Relaxed structures from a DFT study of interstitial H in amorphous In-Ga-Zn oxide (In:Ga:Zn = 3:2:1)

They can include metastable forms and reference structures, such as a clean host or a free molecule. Learned potentials proposed many of the starting structures, and made any amorphous part.

A periodic cell (Ga24HIn36O102Zn12, charge +1), relaxed in HSE06:
175
Lattice="13.0751 0 0 0 13.0751 0 0 0 13.0751" pbc="T T T"
O 6.51 2.97 0.106
In 7.846 7.429 0.345
O 11.721 0.399 0.376
In 8.212 1.914 0.587
In 12.24 2.371 0.644
H 1.591 6.954 0.623
O 1.129 1.206 0.814
Zn 12.37 7.435 0.785
Zn 2.26 2.875 0.891
In 9.42 4.749 0.858
O 4.356 6.021 0.898
O 6.032 8.597 0.879
O 1.061 11.586 0.874
In 7.074 12.112 1.009
O 0.427 3.9 1.134
O 10.728 11.152 1.123
O 7.486 5.522 1.176
O 3.238 9.109 1.327
In 5.719 4.423 1.378
In 12.592 10.313 1.55
O 3.526 13.009 1.516
Ga 4.547 7.743 1.586
Ga 9.587 9.664 1.704
O 9.078 0.471 1.792
O 11.124 8.423 1.863
O 6.569 0.805 2.015
O 3.975 3.162 2.077
Ga 1.719 12.962 2.126
O 0.642 6.877 2.184
O 7.986 10.8 2.24
Zn 4.7 1.252 2.274
O 10.903 5.126 2.393
O 8.519 8.091 2.368
In 10.947 12.953 2.38
O 8.626 3.2 2.476
Ga 3.402 10.355 2.733
O 11.781 2.072 2.847
In 0.018 4.976 2.802
In 6.774 9.151 2.975
O 5.194 10.68 2.965
O 12.874 12.622 3.08
In 10.156 7 3.234
O 5.374 7.586 3.268
Zn 10.398 3.418 3.372
O 2.332 11.666 3.446
O 1.705 1.29 3.498
O 5.697 4.676 3.514
O 0.015 9.755 3.53
In 8.117 1.067 3.557
O 10.076 10.115 3.626
O 1.843 4.415 3.656
Ga 3.674 4.157 3.806
Zn 7.673 4.42 3.77
In 1.201 7.97 3.777
O 2.943 9.049 3.989
Ga 13 1.347 4.09
Zn 8.659 11.315 4.13
O 4.712 0.62 4.302
O 9.902 12.971 4.27
O 8.913 5.774 4.352
Ga 11.464 9.482 4.545
Ga 5.418 6.303 4.605
In 0.662 11.521 4.745
In 5.553 11.728 4.684
Ga 2.985 1.174 4.762
O 11.472 7.68 4.777
O 7.458 2.569 4.871
O 12.365 4.983 4.923
O 7.226 9.979 4.873
O 3.76 5.686 5.027
O 7.329 12.711 4.964
O 10.33 2.801 5.214
O 3.697 2.855 5.178
Zn 1.36 4.269 5.47
O 12.698 0.16 5.612
O 0.267 2.584 5.575
In 5.587 2.06 5.738
O 1.318 7.348 5.678
Ga 3.058 9.529 5.744
O 11.914 10.67 5.892
Ga 11.786 3.554 6.01
O 6.563 6.233 5.993
O 4.286 10.958 6.115
O 2.337 0.307 6.221
Ga 8.759 2.695 6.238
In 10.754 12.595 6.156
In 8.64 6.359 6.338
In 12.526 6.585 6.349
O 1.537 10.379 6.265
Ga 8.08 9.785 6.504
O 4.021 8.287 6.633
O 9.068 8.346 6.818
In 2.958 6.457 6.95
O 9.21 11.275 6.855
Zn 0.727 1.152 6.968
O 8.657 4.318 6.953
O 8.98 1.103 7.109
O 5.615 0.344 7.16
O 1.174 5.142 7.171
In 7.543 12.582 7.224
O 6.158 3.047 7.419
O 10.601 6.302 7.474
Zn 6.279 5.032 7.63
In 13.063 10.102 7.626
O 6.807 10.558 7.601
In 3.605 12.445 7.553
O 11.69 3.784 7.797
O 12.76 8.001 7.916
In 5.063 9.567 7.882
O 4.409 5.43 8.111
O 11.092 12.943 8.23
In 10.508 8.115 8.512
In 9.771 4.612 8.669
O 7.739 5.989 8.699
O 0.545 1.734 8.755
In 0.473 3.911 8.795
O 3.604 10.761 8.82
O 0.846 11.634 8.85
In 5.508 1.741 8.902
O 2.571 7.39 8.932
O 11.38 10.02 8.87
Zn 9.948 11.313 8.93
O 3.625 0.818 8.992
Ga 9.734 1.032 9.014
O 5.593 8.084 9.221
O 8.435 12.677 9.27
O 9.398 2.722 9.515
O 2.415 3.597 9.525
Ga 3.967 4.535 9.624
In 0.638 7.324 9.684
Ga 7.293 7.413 9.719
O 8.822 8.507 9.707
In 12.64 0.104 9.77
Ga 2.118 10.815 9.925
Ga 4.026 7.518 10.032
O 5.204 3.339 10.186
O 0.404 5.385 10.294
In 2.413 1.754 10.368
O 10.45 4.935 10.54
O 11.585 7.766 10.515
O 1.063 9.295 10.457
O 6.162 0.73 10.611
O 10.775 0.784 10.666
Ga 7.361 12.484 10.816
O 4.085 5.895 10.928
O 7.108 10.652 10.901
In 12.05 9.78 11.039
O 10.007 10.756 10.967
Zn 10.639 2.96 11.083
O 1.092 0.452 11.167
Ga 8.605 9.56 11.235
Ga 10.964 6.32 11.53
O 7.029 7.898 11.507
O 3.911 8.694 11.467
O 12.39 11.738 11.547
O 12.536 3.072 11.735
O 2.667 11.166 11.653
Zn 5.452 2.261 11.768
O 3.671 1.525 12.068
Ga 0.412 4.619 12.094
In 5.685 9.562 12.052
In 10.387 12.417 12.213
O 8.253 12.967 12.43
O 2.251 4.228 12.453
Ga 3.225 5.75 12.527
In 2.11 9.282 12.523
In 3.775 12.632 12.591
O 12.333 5.945 12.704
Ga 0.391 12.851 12.725
O 9.649 6.473 12.823
O 1.979 7.1 12.809
O 5.503 11.512 12.891
O 9.964 2.95 13.048
O -0.001 9.125 12.978
O 8.808 9.308 13.044

A periodic cell (Ga24HIn36O102Zn12, charge -1), relaxed in r2SCAN:
175
Lattice="13.0751 0 0 0 13.0751 0 0 0 13.0751" pbc="T T T"
O 5.417 11.288 0.028
In 7.921 1.697 0.149
O 6.312 3.107 0.101
O 11.673 0.377 0.344
In 7.783 7.334 0.442
In 12.214 2.323 0.738
Zn 12.613 7.427 0.726
O 1.095 1.223 0.786
O 1.002 11.623 0.832
Zn 2.179 2.935 0.925
O 4.131 6.103 0.851
In 9.215 4.538 0.952
O 6.017 8.57 0.99
O 10.675 11.104 1.006
In 7.004 12.013 1.105
O 0.396 3.863 1.227
O 3.168 9.081 1.336
In 5.495 4.485 1.365
O 7.356 5.49 1.435
O 3.507 13.016 1.397
Ga 4.488 7.745 1.622
In 12.566 10.339 1.566
O 8.96 0.472 1.695
Ga 9.585 9.615 1.661
O 6.471 0.831 1.844
O 11.154 8.381 1.767
Ga 1.727 12.96 2.047
O 3.846 3.178 2.112
Zn 4.624 1.287 2.195
O 0.55 6.839 2.3
O 8 10.713 2.263
In 10.811 12.89 2.341
O 10.863 4.997 2.38
O 8.542 8.076 2.389
O 8.573 3.17 2.572
Ga 3.427 10.37 2.712
O 11.675 2.029 2.873
In 13.026 4.938 2.882
In 6.76 9.131 3.05
O 12.775 12.553 3.049
In 10.223 6.94 3.089
O 5.202 10.723 3.073
O 5.324 7.584 3.312
O 2.309 11.666 3.386
In 8.017 1.157 3.461
O 1.642 1.268 3.467
Zn 10.311 3.395 3.481
O 0.009 9.694 3.541
O 10.184 10.238 3.526
Zn 7.548 4.479 3.644
O 5.553 4.706 3.553
O 1.798 4.404 3.743
In 1.283 7.963 3.783
Ga 3.628 4.183 3.881
Ga 12.925 1.265 4.044
O 2.991 9.08 4.013
Zn 8.628 11.295 4.127
O 4.646 0.761 4.193
O 8.89 5.757 4.214
O 9.829 12.995 4.251
Ga 11.433 9.444 4.537
Ga 2.935 1.21 4.744
Ga 5.375 6.338 4.664
In 0.647 11.472 4.726
In 5.377 11.928 4.776
O 7.293 2.602 4.875
O 11.269 7.655 4.854
O 7.397 9.844 4.908
O 7.292 12.677 4.871
O 12.275 4.963 4.997
O 3.714 5.737 5.082
O 10.17 2.779 5.305
O 3.607 2.897 5.31
O 0.172 2.527 5.532
Zn 1.308 4.18 5.537
O 12.65 0.089 5.58
O 1.285 7.337 5.701
Ga 3.093 9.582 5.778
In 5.498 2.161 5.948
O 11.861 10.605 5.92
Ga 11.69 3.479 6.015
O 6.63 6.297 5.985
In 8.805 6.439 6.129
In 10.7 12.542 6.116
O 2.324 0.252 6.164
O 1.475 10.279 6.231
O 4.231 11.003 6.216
Ga 8.49 2.805 6.337
In 12.541 6.579 6.411
O 4.024 8.278 6.647
Ga 8.056 9.757 6.598
O 5.482 0.304 6.941
Zn 0.697 1.055 6.883
O 8.802 4.501 6.94
O 9.151 11.281 6.904
In 2.902 6.464 6.983
O 8.851 1.151 7.142
O 8.936 8.278 7.086
O 1.163 5.086 7.201
In 7.425 12.617 7.211
O 6.639 3.114 7.435
Zn 6.25 5.171 7.545
O 10.647 6.332 7.487
O 6.762 10.572 7.641
In 13.054 9.984 7.657
O 11.715 3.674 7.824
In 3.6 12.671 7.779
O 4.364 5.255 7.984
In 5.049 9.527 7.958
O 12.804 7.901 8.072
O 10.998 12.935 8.22
O 0.528 1.654 8.641
In 9.998 4.639 8.618
In 10.511 8.049 8.67
In 0.551 3.789 8.805
O 0.785 11.631 8.78
O 11.311 9.978 8.854
O 3.653 10.775 8.917
Zn 9.88 11.293 8.894
Ga 9.609 0.99 8.983
O 2.601 7.331 8.959
O 7.425 5.425 9.211
O 5.641 7.896 9.177
O 8.297 12.668 9.274
O 9.186 2.77 9.399
O 2.488 3.368 9.484
In 7.15 3.137 9.551
Ga 3.947 4.442 9.566
In 12.581 0.11 9.725
In 2.649 1.328 9.929
O 8.777 8.134 9.946
Ga 2.061 10.839 9.886
Ga 7.193 7.096 9.962
In 0.748 7.239 9.962
O 5.233 3.289 10.114
Ga 4.059 7.451 10.074
H 5.025 11.72 10.086
O 0.335 5.231 10.279
O 0.979 9.351 10.351
O 5.315 12.547 10.506
O 10.639 0.88 10.621
O 10.389 4.867 10.582
O 11.54 7.712 10.643
Ga 7.175 12.545 10.809
O 4.096 5.783 10.891
O 7.1 10.515 10.871
O 9.986 10.71 10.901
In 12.035 9.777 11.047
O 1.049 0.537 11.075
O 7.108 1.492 11.108
Zn 10.56 2.916 11.167
Ga 8.615 9.519 11.217
O 3.958 8.723 11.415
O 12.323 11.789 11.469
Ga 10.855 6.262 11.644
O 2.548 11.167 11.64
Zn 5.314 2.26 11.747
O 6.754 7.559 11.681
O 3.645 1.41 11.838
O 12.403 3.044 11.845
O 1.761 7.152 12.045
Ga 0.341 4.571 12.099
In 5.747 9.463 12.106
In 10.321 12.391 12.191
Ga 3.012 5.869 12.411
In 2.108 9.216 12.445
O 8.175 12.625 12.443
O 2.167 4.263 12.486
In 3.886 12.543 12.457
Ga 0.399 12.885 12.639
O 12.267 5.883 12.757
O 9.498 6.263 12.894
O 9.686 2.837 12.953
O -0.001 9.17 12.964
O 8.769 9.178 13.01

A periodic cell (Ga24HIn36O102Zn12, charge -1), relaxed in HSE06:
175
Lattice="13.0751 0 0 0 13.0751 0 0 0 13.0751" pbc="T T T"
O 5.434 11.29 0.019
In 7.893 1.701 0.148
O 6.246 3.05 0.146
O 11.669 0.39 0.336
In 7.796 7.33 0.431
Zn 12.609 7.438 0.75
O 1.109 1.234 0.788
In 12.267 2.308 0.768
O 4.139 6.099 0.842
O 0.996 11.65 0.821
Zn 2.169 2.984 0.986
In 9.216 4.543 0.966
O 6.026 8.561 0.981
O 10.682 11.111 1.017
In 7.021 12.009 1.084
O 0.387 3.861 1.297
O 3.177 9.07 1.332
In 5.495 4.488 1.367
O 7.351 5.481 1.393
O 3.519 13.032 1.373
Ga 4.499 7.74 1.61
In 12.573 10.368 1.551
O 8.966 0.496 1.708
Ga 9.593 9.606 1.662
O 11.143 8.369 1.782
O 6.486 0.801 1.856
Ga 1.756 12.961 2.029
O 3.853 3.191 2.136
Zn 4.641 1.289 2.19
O 7.994 10.71 2.246
O 0.554 6.846 2.325
In 10.801 12.898 2.34
O 10.854 5.007 2.402
O 8.534 8.068 2.379
O 8.573 3.178 2.587
Ga 3.424 10.337 2.72
O 11.677 2.002 2.877
In 13.029 4.963 2.915
In 6.766 9.127 3.037
O 12.748 12.535 3.047
In 10.205 6.942 3.103
O 5.19 10.695 3.085
O 5.322 7.593 3.306
O 2.295 11.641 3.354
In 8.01 1.148 3.463
O 1.646 1.231 3.48
Zn 10.319 3.373 3.474
O 5.564 4.724 3.545
O 13.073 9.696 3.516
O 10.164 10.213 3.524
Zn 7.556 4.482 3.655
O 1.811 4.409 3.756
In 1.259 7.974 3.805
Ga 3.639 4.19 3.9
Ga 12.929 1.24 4.046
O 2.966 9.074 4.028
Zn 8.62 11.288 4.117
O 4.648 0.741 4.189
O 8.87 5.789 4.237
O 9.832 12.976 4.262
Ga 11.429 9.434 4.512
Ga 2.951 1.211 4.746
Ga 5.378 6.346 4.655
In 0.639 11.455 4.691
O 11.297 7.648 4.835
In 5.376 11.92 4.755
O 7.298 2.582 4.883
O 7.405 9.827 4.892
O 7.28 12.669 4.867
O 12.292 4.957 5.013
O 3.73 5.739 5.097
O 10.17 2.79 5.312
O 3.651 2.887 5.3
O 0.165 2.51 5.525
Zn 1.292 4.181 5.538
O 12.669 0.06 5.576
O 1.271 7.314 5.7
Ga 3.087 9.609 5.783
O 11.853 10.583 5.905
In 5.515 2.148 5.959
Ga 11.696 3.468 6.014
O 6.616 6.301 5.99
In 10.721 12.497 6.103
O 2.365 0.29 6.191
In 8.776 6.428 6.158
O 1.453 10.283 6.208
O 4.231 11.022 6.199
Ga 8.491 2.811 6.342
In 12.532 6.582 6.418
Ga 8.053 9.75 6.582
O 3.994 8.304 6.665
Zn 0.711 1.044 6.879
O 9.143 11.278 6.89
O 5.502 0.317 6.966
O 8.825 4.496 6.96
In 2.895 6.476 6.985
O 8.933 8.273 7.076
O 8.81 1.167 7.167
O 1.176 5.083 7.205
In 7.431 12.608 7.203
O 6.627 3.143 7.428
O 10.649 6.342 7.497
Zn 6.211 5.188 7.553
In 13.041 9.983 7.643
O 6.753 10.561 7.614
O 11.745 3.689 7.815
In 3.627 12.693 7.796
O 4.331 5.266 7.997
In 5.045 9.53 7.96
O 12.808 7.909 8.068
O 10.989 12.938 8.198
O 0.508 1.656 8.633
In 10.042 4.629 8.614
In 10.503 8.052 8.673
In 0.58 3.787 8.793
O 11.303 9.97 8.842
O 0.76 11.607 8.79
O 3.642 10.773 8.895
Zn 9.883 11.298 8.894
Ga 9.601 0.992 8.976
O 2.592 7.335 8.964
O 7.395 5.445 9.206
O 5.625 7.913 9.187
O 8.305 12.658 9.271
O 9.19 2.777 9.4
In 7.163 3.161 9.53
O 2.497 3.346 9.495
Ga 3.943 4.437 9.572
In 12.574 0.109 9.713
In 2.636 1.304 9.925
O 8.773 8.147 9.936
Ga 2.06 10.833 9.878
Ga 7.187 7.111 9.956
In 0.747 7.24 9.955
O 5.264 3.331 10.118
Ga 4.045 7.453 10.08
H 5.061 11.698 10.082
O 0.345 5.228 10.263
O 0.979 9.347 10.36
O 5.339 12.526 10.494
O 10.644 0.872 10.604
O 10.4 4.882 10.569
O 11.534 7.723 10.641
Ga 7.189 12.553 10.807
O 4.072 5.783 10.891
O 7.119 10.516 10.901
O 10.001 10.706 10.911
In 12.046 9.78 11.04
O 1.022 0.552 11.068
O 7.111 1.496 11.098
Zn 10.537 2.921 11.189
Ga 8.629 9.516 11.224
O 3.97 8.724 11.424
O 12.32 11.789 11.465
Ga 10.856 6.268 11.644
O 2.556 11.158 11.63
Zn 5.313 2.256 11.714
O 6.773 7.574 11.678
O 3.664 1.363 11.791
O 12.367 3.072 11.904
O 1.772 7.163 12.027
Ga 0.325 4.587 12.08
In 5.756 9.46 12.107
In 10.332 12.396 12.182
Ga 3.004 5.872 12.414
In 2.113 9.211 12.436
In 3.895 12.524 12.449
O 8.191 12.643 12.444
O 2.131 4.287 12.52
Ga 0.389 12.899 12.631
O 12.281 5.911 12.743
O 9.595 2.867 12.926
O 9.505 6.251 12.896
O 0.011 9.182 12.976
O 8.794 9.162 13.01

A periodic cell (Ga24In36O102Zn12), relaxed in r2SCAN:
174
Lattice="13.0751 0 0 0 13.0751 0 0 0 13.0751" pbc="T T T"
O 5.507 11.249 0.002
In 8.125 1.87 0.226
O 11.639 0.383 0.315
In 7.731 7.291 0.354
In 12.135 2.365 0.69
Zn 12.575 7.42 0.697
O 1.11 1.236 0.764
O 6.117 2.435 0.785
O 0.974 11.581 0.825
O 4.116 5.985 0.851
O 5.982 8.464 0.935
O 10.64 11.111 0.943
In 9.296 4.621 0.96
In 7.103 12.032 1.046
O 7.295 5.338 1.081
O 3.137 8.981 1.255
O 0.298 3.787 1.436
In 5.502 4.338 1.402
O 3.586 12.935 1.393
Ga 4.465 7.65 1.597
Ga 9.557 9.591 1.606
In 12.513 10.288 1.553
O 8.824 0.475 1.677
O 11.129 8.377 1.726
Zn 4.777 1.347 1.797
Zn 1.953 2.908 1.828
Ga 1.809 12.912 1.981
O 8.011 10.668 2.24
O 3.829 3.163 2.298
O 0.528 6.825 2.254
O 8.518 8.012 2.29
In 10.754 12.865 2.301
O 10.809 5.017 2.445
O 6.279 0.19 2.535
O 8.553 3.143 2.503
Ga 3.372 10.28 2.62
O 11.588 1.916 2.828
O 5.155 10.516 2.939
In 12.956 5.004 2.978
In 6.76 9.068 2.991
O 12.742 12.529 3.024
In 10.157 6.957 3.122
O 5.333 7.528 3.269
O 2.298 11.617 3.334
O 1.645 1.287 3.419
Zn 10.274 3.286 3.434
O 13.072 9.653 3.522
O 10.24 10.247 3.46
In 7.96 1.039 3.585
O 5.619 4.698 3.582
O 1.818 4.381 3.701
Zn 7.574 4.31 3.777
In 1.248 7.917 3.763
O 2.962 9.001 3.931
Ga 12.874 1.208 3.994
Ga 3.684 4.231 3.958
Zn 8.623 11.195 4.128
O 8.75 5.798 4.197
In 5.415 12.078 4.234
O 9.752 12.935 4.203
O 4.612 0.886 4.515
Ga 11.418 9.43 4.536
Ga 5.444 6.337 4.648
In 0.594 11.435 4.667
Ga 2.879 1.341 4.784
O 11.235 7.644 4.849
O 7.577 9.644 4.837
O 7.294 2.556 4.912
O 12.249 4.991 4.995
O 3.754 5.794 5.074
O 7.259 12.546 5.066
O 10.178 2.701 5.277
O 0.16 2.511 5.436
O 3.491 3.015 5.438
O 12.58 0.07 5.55
Zn 1.423 4.064 5.544
Ga 3.171 9.607 5.639
O 1.276 7.345 5.693
O 4.356 11.035 5.808
Ga 11.684 3.474 5.942
O 11.893 10.586 5.907
O 6.604 6.336 6.045
In 5.445 2.153 6.097
In 8.776 6.443 6.142
In 10.597 12.598 6.13
O 1.61 10.424 6.218
O 2.269 0.41 6.252
Ga 8.49 2.778 6.394
In 12.564 6.548 6.428
O 4.007 8.336 6.636
Ga 8.032 9.734 6.584
Zn 0.54 1.056 6.886
O 8.937 4.491 6.868
In 2.921 6.476 6.961
O 9.14 11.236 6.957
O 8.861 1.058 7.083
O 8.903 8.261 7.138
O 1.247 5.052 7.161
In 7.316 12.58 7.249
O 5.401 0.424 7.318
In 3.65 12.358 7.262
O 6.713 3.178 7.419
Zn 6.169 5.175 7.535
O 10.685 6.378 7.491
In 0.056 10.03 7.615
O 6.709 10.52 7.616
O 11.818 3.786 7.72
O 4.294 5.157 8.003
O 12.866 7.949 8.026
In 5.038 9.465 8.023
O 10.987 12.914 8.241
O 0.343 1.696 8.601
In 10.117 4.642 8.564
In 10.537 8.104 8.622
O 3.606 10.877 8.729
In 0.617 3.768 8.752
O 0.847 11.698 8.761
O 2.647 7.33 8.931
O 11.397 10.002 8.853
Zn 9.903 11.277 8.858
Ga 9.589 0.978 8.964
O 7.467 5.489 9.124
O 5.627 7.8 9.117
O 9.255 2.781 9.216
O 8.229 12.714 9.305
In 7.272 3.385 9.606
Ga 3.938 4.281 9.577
In 12.636 0.137 9.717
O 2.401 3.312 9.765
Ga 7.226 7.132 9.897
In 0.779 7.291 9.877
O 8.827 8.116 9.94
Ga 2.11 10.915 9.876
O 5.286 3.175 10.009
Ga 4.084 7.326 10.072
O 0.27 5.301 10.15
O 1.03 9.395 10.332
O 10.656 0.936 10.616
O 10.433 4.806 10.573
O 11.557 7.715 10.603
O 7.044 10.419 10.775
O 9.945 10.716 10.842
Ga 7.132 12.299 10.797
O 5.53 0.025 10.917
O 4.096 5.668 10.897
In 12.052 9.778 11.008
Zn 10.655 2.896 11.124
O 1.083 0.486 11.173
Ga 8.609 9.492 11.184
O 3.949 8.661 11.343
O 7.467 2.394 11.433
O 12.299 11.793 11.42
Zn 5.51 1.961 11.517
In 1.982 2.29 11.591
Ga 10.82 6.285 11.574
O 6.737 7.571 11.597
O 2.674 11.154 11.605
O 12.696 3.004 11.745
Ga 0.291 4.741 11.947
O 1.742 7.081 12.002
In 5.699 9.426 12.11
In 10.295 12.406 12.116
O 3.775 1.607 12.297
O 8.171 12.739 12.342
Ga 3.011 5.809 12.409
In 2.111 9.18 12.379
In 4.011 12.581 12.377
O 2.018 4.266 12.506
Ga 0.307 12.824 12.686
O 12.179 5.849 12.761
O 9.495 6.307 12.832
O 13.066 9.154 12.92
O 8.697 9.196 12.973
O 10.049 2.912 13.071
